Relaxed structures: CsCuC2

In CsCuC2, every Cu atom was replaced by Ag or Au. Each began in the structure of CsCuC2, and the atoms and the lattice relaxed within its symmetry.

CsCuC2 (P42/mmc), relaxed in r2SCAN-L (VASP):
{"group": "P4_2/mmc", "cell": {"a": 4.924, "c": 9.136}, "sites": [["C", "4k", 0.127, 0.5, 0.5], ["Cs", "2e", 0, 0, 0.25], ["Cu", "2b", 0.5, 0.5, 0]]}

CsCuC2 (P42/mmc), relaxed in r2SCAN+SOC (our DFT code):
{"group": "P4_2/mmc", "cell": {"a": 4.906, "c": 9.299}, "sites": [["C", "4k", 0.1271, 0.5, 0.5], ["Cs", "2e", 0, 0, 0.25], ["Cu", "2b", 0.5, 0.5, 0]]}

CsAgC2 (P42/mmc), relaxed in r2SCAN-L (VASP):
{"group": "P4_2/mmc", "cell": {"a": 5.295, "c": 8.54}, "sites": [["Ag", "2b", 0.5, 0.5, 0], ["C", "4k", 0.1175, 0.5, 0.5], ["Cs", "2e", 0, 0, 0.25]]}

CsAuC2 (P42/mmc), relaxed in PBEsol (our DFT code):
{"group": "P4_2/mmc", "cell": {"a": 5.165, "c": 8.73}, "sites": [["Au", "2b", 0.5, 0.5, 0], ["C", "4k", 0.1207, 0.5, 0.5], ["Cs", "2e", 0, 0, 0.25]]}

CsAuC2 (P42/mmc), relaxed in r2SCAN-L (VASP):
{"group": "P4_2/mmc", "cell": {"a": 5.205, "c": 8.715}, "sites": [["Au", "2b", 0.5, 0.5, 0], ["C", "4k", 0.1193, 0.5, 0.5], ["Cs", "2e", 0, 0, 0.25]]}

CsAuC2 (P42/mmc), relaxed in r2SCAN+SOC (our DFT code):
{"group": "P4_2/mmc", "cell": {"a": 5.168, "c": 8.901}, "sites": [["Au", "2b", 0.5, 0.5, 0], ["C", "4k", 0.1199, 0.5, 0.5], ["Cs", "2e", 0, 0, 0.25]]}
